Hexagonal Y2AuP3 from first principles

This crystal was derived from Y2InAs3 (P-6m2; itself a randomly generated crystal) by replacing As by P, then replacing In by Au.

VASP relaxed the cell in PBEsol, with PBE PAW potentials (P, Y_sv, Au), a 450 eV cutoff, Gaussian smearing of 0.1 eV. A copy was also relaxed with the machine-learned potential PET-OMAD-S.

Computing times, on virtual CPUs of a shared server
Method | k-points | One run
PBEsol (VASP) | 11×11×4 | 90 s on 1 CPU
PET-OMAD-S | n/a | under 1 s on 1 CPU
One run is the wall time to compute the 6-atom cell from scratch, at fixed geometry with those k-points, plus any analysis of its bands, orbitals and charges, which differs between methods.

A machine-learned potential finds that this structure, once disturbed, distorts and gains at least 106 meV per atom. The density of states is a broadened average over interpolated bands, and can be 20% or more from the value at the Fermi level itself. The orbitals' densities at the program's own Fermi level add up to more than the PBEsol density of states. Two such values in three are over 10% too low, and some by half. The formation energy's elemental references include orthorhombic P.

Property | Method and value
Formation energy (eV/atom) | PBEsol gives −0.816, PET-OMAD-S gives −0.831
Volume per atom (Å³) | PBEsol gives 20.55, PET-OMAD-S gives 20.64
Density of states at E_F (states/eV per atom) | PBEsol gives 0.40

It has no band gap in PBEsol, and the states at the Fermi level are mainly P p and Y d.

At 0 K, PET-OMAD-S finds it unstable, with imaginary vibration at the zone centre (down to 32i cm⁻¹).

The crystal is hexagonal (P-6m2). Its primitive cell in JSON:
{"lattice_angstrom": [[3.877, 0.0, 0.0], [-1.9385, 3.3576, 0.0], [0.0, 0.0, 9.47]], "species": ["P", "P", "P", "Y", "Y", "Au"], "fractional": [[0.3333, 0.6667, 0.6361], [0.3333, 0.6667, 0.3639], [0.0, 0.0, 0.0], [0.6667, 0.3333, 0.8203], [0.6667, 0.3333, 0.1797], [0.6667, 0.3333, 0.5]]}